Relaxed surfaces of Pb3SrSe3O (P4/mmm)

Miller indices refer to the conventional cell with roughly a = 6.0 Å, c = 6.0 Å. A slab's termination, or an adsorbate's site, needn't be the most stable one. Unless it was free, the lattice is the bulk crystal's, which may come from another functional.

A (112) slab (5 O, 15 Pb, 15 Se and 5 Sr atoms), relaxed in r2SCAN+rVV10 with the first 16 atoms held:
40
Lattice="8.4953 0 0 0 10.3783 0 0 0 26.3796" pbc="T T F"
Se 0 5.137 11.36
O 4.248 5.137 11.36
Sr 0 10.326 11.36
Pb 4.248 10.326 11.36
Pb 2.124 3.398 12.58
Pb 6.371 3.398 12.58
Se 2.124 8.587 12.58
Se 6.371 8.587 12.58
O 0 1.66 13.8
Se 4.248 1.66 13.8
Pb 0 6.849 13.8
Sr 4.248 6.849 13.8
Se 2.124 5.11 15.02
Se 6.371 5.11 15.02
Pb 2.124 10.299 15.02
Pb 6.371 10.299 15.02
Se 2.145 5.398 7.791
Se 6.35 5.398 7.791
Pb 1.793 10.028 8.06
Pb 6.702 10.028 8.06
Pb 0 3.82 8.499
Se 4.248 8.638 8.832
Sr 4.248 3.733 9.221
O 0 9.339 9.163
Se 2.157 1.674 10.023
Se 6.339 1.674 10.023
Pb 2.456 6.557 10.298
Pb 6.04 6.557 10.298
O 4.248 8.966 15.554
Sr 0 2.924 15.993
Se 0 8.504 16.364
Pb 4.248 3.314 16.562
O 0 4.728 17.71
Pb 1.688 6.118 17.684
Pb 6.807 6.118 17.684
Se 2.192 1.244 17.793
Se 6.304 1.244 17.793
Sr 4.248 9.234 17.758
Se 4.248 5.186 18.666
Pb 0 10.168 18.664

A (110) slab (3 O, 9 Pb, 9 Se and 3 Sr atoms), relaxed in r2SCAN+rVV10 with the first 12 atoms held:
24
Lattice="5.9615 0 0 0 8.4953 0 0 0 28.143" pbc="T T F"
Se 0 2.124 11.948
Pb 2.981 2.124 11.948
Se 0 6.371 11.948
Pb 2.981 6.371 11.948
Pb 0 0 14.071
Se 2.981 0 14.071
Sr 0 4.248 14.071
O 2.981 4.248 14.071
Se 0 2.124 16.195
Pb 2.981 2.124 16.195
Se 0 6.371 16.195
Pb 2.981 6.371 16.195
Se 0 1.935 7.704
Pb 2.981 1.675 8.295
Pb 0 3.97 9.627
Se 2.981 4.231 9.667
Sr 0 0.02 9.925
O 2.981 0.474 10.194
O 2.981 0.474 17.949
Sr 0 0.02 18.218
Pb 0 3.97 18.516
Se 2.981 4.231 18.476
Pb 2.981 1.675 19.848
Se 0 1.935 20.439

A (112) slab (5 O, 15 Pb, 15 Se and 5 Sr atoms), relaxed in r2SCAN+rVV10 with the first 16 atoms held:
40
Lattice="8.4953 0 0 0 10.3783 0 0 0 28.8196" pbc="T T F"
Se 2.124 1.686 12.58
Se 6.371 1.686 12.58
Pb 2.124 6.875 12.58
Pb 6.371 6.875 12.58
Se 0 5.137 13.8
O 4.248 5.137 13.8
Sr 0 10.326 13.8
Pb 4.248 10.326 13.8
Pb 2.124 3.398 15.02
Pb 6.371 3.398 15.02
Se 2.124 8.587 15.02
Se 6.371 8.587 15.02
O 0 1.66 16.24
Se 4.248 1.66 16.24
Pb 0 6.849 16.24
Sr 4.248 6.849 16.24
Se 2.1 8.704 7.676
Se 6.395 8.704 7.676
Pb 4.248 7.127 8.532
Sr 0 7.041 9.078
Pb 1.788 9.979 10.041
Pb 6.707 9.979 10.041
Se 2.15 5.219 10.251
Se 6.346 5.219 10.251
O 0 8.657 10.938
Se 4.248 8.66 11.143
Pb 0 3.545 11.283
Sr 4.248 3.778 11.89
Se 2.232 4.96 17.641
Se 6.263 4.96 17.641
Pb 2.399 9.918 17.575
Pb 6.096 9.918 17.575
O 4.248 8.707 17.757
Sr 0 2.912 18.25
Se 0 8.279 18.713
Pb 4.248 3.346 18.978
O 0 4.546 20.175
Pb 1.692 5.977 20.275
Pb 6.804 5.977 20.275
Se 4.248 4.745 21.259

A (102) slab (4 O, 12 Pb, 12 Se and 4 Sr atoms), relaxed in r2SCAN+rVV10 with the first 16 atoms held:
32
Lattice="6.0071 0 0 0 13.4119 0 0 0 24.7453" pbc="T T F"
Pb 0 6.665 10.37
O 3.004 6.665 10.37
Se 0 13.371 10.37
Sr 3.004 13.371 10.37
Se 0 3.975 11.705
Pb 3.004 3.975 11.705
Pb 0 10.681 11.705
Se 3.004 10.681 11.705
Pb 0 1.284 13.04
O 3.004 1.284 13.04
Se 0 7.99 13.04
Sr 3.004 7.99 13.04
Pb 0 5.3 14.375
Se 3.004 5.3 14.375
Se 0 12.006 14.375
Pb 3.004 12.006 14.375
Se 0 5.577 7.706
Pb 0 12.074 7.948
Sr 3.004 5.835 8.283
O 3.004 11.939 8.462
Pb 0 2.969 8.902
Se 0 9.506 8.915
Pb 3.004 9.841 8.91
Se 3.004 2.844 9.01
Sr 3.004 2.275 15.161
O 3.004 8.817 15.285
Pb 0 9.085 15.647
Se 0 2.514 15.729
Pb 3.004 7.158 16.699
Se 0 6.615 16.94
Se 3.004 13.2 16.926
Pb 0 13.373 16.938

A (212) slab (6 O, 18 Pb, 18 Se and 6 Sr atoms), relaxed in r2SCAN+rVV10 with the first 16 atoms held:
48
Lattice="8.4631 0 0 4.1993 12.7376 0 0 0 26.3756" pbc="T T F"
Pb 2.164 0.724 11.691
Sr 6.396 0.724 11.691
Se 4.264 7.093 11.691
O 8.495 7.093 11.691
Se 2.164 3.557 12.689
Se 6.396 3.557 12.689
Pb 4.264 9.926 12.689
Pb 8.495 9.926 12.689
Se 0.065 0.022 13.687
O 4.296 0.022 13.687
Pb 2.164 6.39 13.687
Sr 6.396 6.39 13.687
Pb 4.296 2.855 14.684
Pb 8.528 2.855 14.684
Se 6.396 9.223 14.684
Se 10.627 9.223 14.684
Se 8.299 8.487 7.507
Pb 6.417 1.996 8.17
Pb 8.431 11.029 8.323
Pb 4.192 10.689 8.422
Se 6.439 4.762 8.48
O 4.186 8.583 8.549
Sr 1.285 2.12 8.583
Se 2.042 4.93 8.676
Pb 6.161 7.752 9.292
Sr 10.549 7.797 9.54
Se 4.098 1.435 9.585
O 7.865 1.498 9.764
Se 10.514 10.744 10.317
Pb 4.257 4.353 10.38
Se 6.349 10.759 10.351
Pb 8.418 5.034 10.802
Sr 6.764 12.186 15.402
O 4.462 5.233 15.551
Pb 10.625 12.079 15.691
Se 8.422 5.666 15.834
O 4.252 11.748 16.892
Se 2.219 2.146 17.084
Se 6.584 2.077 17.088
Pb 4.288 9.256 17.132
Sr 2.65 5.24 17.152
Pb 8.569 8.553 17.163
Pb 6.056 5.277 17.343
Se 8.577 11.49 17.831
Pb 8.612 0.506 18.404
Se 6.256 7.755 18.623
Se 10.812 7.778 18.647
Pb 4.406 1.283 18.746

A (100) slab (3 O, 9 Pb, 9 Se and 3 Sr atoms), relaxed in r2SCAN+rVV10 with the first 8 atoms held:
24
Lattice="5.9615 0 0 0 6.0071 0 0 0 30.4177" pbc="T T F"
Se 0 0 13.707
Pb 2.981 0 13.707
Sr 0 3.004 13.707
O 2.981 3.004 13.707
Pb 0 0 16.711
Se 2.981 0 16.711
Se 0 3.004 16.711
Pb 2.981 3.004 16.711
Se 0 0 7.468
Sr 0 3.004 7.728
Pb 2.981 0 7.754
O 2.981 3.004 8.094
Pb 2.981 3.004 10.362
Se 2.981 0 10.521
Pb 0 0 10.63
Se 0 3.004 10.645
Pb 2.981 0 19.841
Sr 0 3.004 19.776
Se 0 0 19.854
O 2.981 3.004 19.881
Pb 2.981 3.004 22.15
Se 2.981 0 22.689
Pb 0 0 22.848
Se 0 3.004 22.762

A (101) slab (3 O, 9 Pb, 9 Se and 3 Sr atoms), relaxed in r2SCAN+rVV10 with the first 12 atoms held:
24
Lattice="6.0071 0 0 0 8.4631 0 0 0 28.0943" pbc="T T F"
Pb 0 4.199 11.931
Se 3.004 4.199 11.931
Pb 0 8.431 11.931
O 3.004 8.431 11.931
Se 0 2.067 14.047
Sr 3.004 2.067 14.047
Se 0 6.299 14.047
Pb 3.004 6.299 14.047
Pb 0 4.167 16.163
O 3.004 4.167 16.163
Pb 0 8.399 16.163
Se 3.004 8.399 16.163
Pb 0 8.424 7.843
Se 3.004 0.037 7.859
Se 0 2.046 9.779
Se 0 6.324 9.791
Pb 3.004 1.635 10.192
Sr 3.004 6.66 10.214
Sr 3.004 5.888 18.002
Se 0 6.04 18.367
Se 0 1.827 18.473
Pb 3.004 1.368 18.712
O 3.004 7.878 19.57
Pb 0 8.076 20.143

A (201) slab (4 O, 12 Pb, 12 Se and 4 Sr atoms), relaxed in r2SCAN+rVV10 with the first 16 atoms held:
32
Lattice="6.0071 0 0 0 13.3507 0 0 0 24.7882" pbc="T T F"
Pb 0 5.324 10.382
Se 3.004 5.324 10.382
Se 0 11.999 10.382
Sr 3.004 11.999 10.382
Pb 0 1.311 11.724
O 3.004 1.311 11.724
Se 0 7.986 11.724
Pb 3.004 7.986 11.724
Se 0 3.972 13.065
Sr 3.004 3.972 13.065
Pb 0 10.648 13.065
Se 3.004 10.648 13.065
Pb 0 6.634 14.406
O 3.004 6.634 14.406
Se 0 13.31 14.406
Pb 3.004 13.31 14.406
Se 0 6.759 7.711
Se 3.004 13.337 7.745
Pb 0 0.052 7.801
Sr 3.004 7.272 8.107
Se 0 2.562 9.049
Pb 0 9.174 9.196
Pb 3.004 2.239 9.616
O 3.004 9.028 9.621
Pb 0 2.962 15.922
Se 3.004 3.059 15.94
Sr 3.004 9.707 15.864
Se 0 9.41 15.952
O 3.004 11.965 16.219
Pb 3.004 5.855 16.483
Pb 0 12.055 16.817
Se 0 5.528 16.996
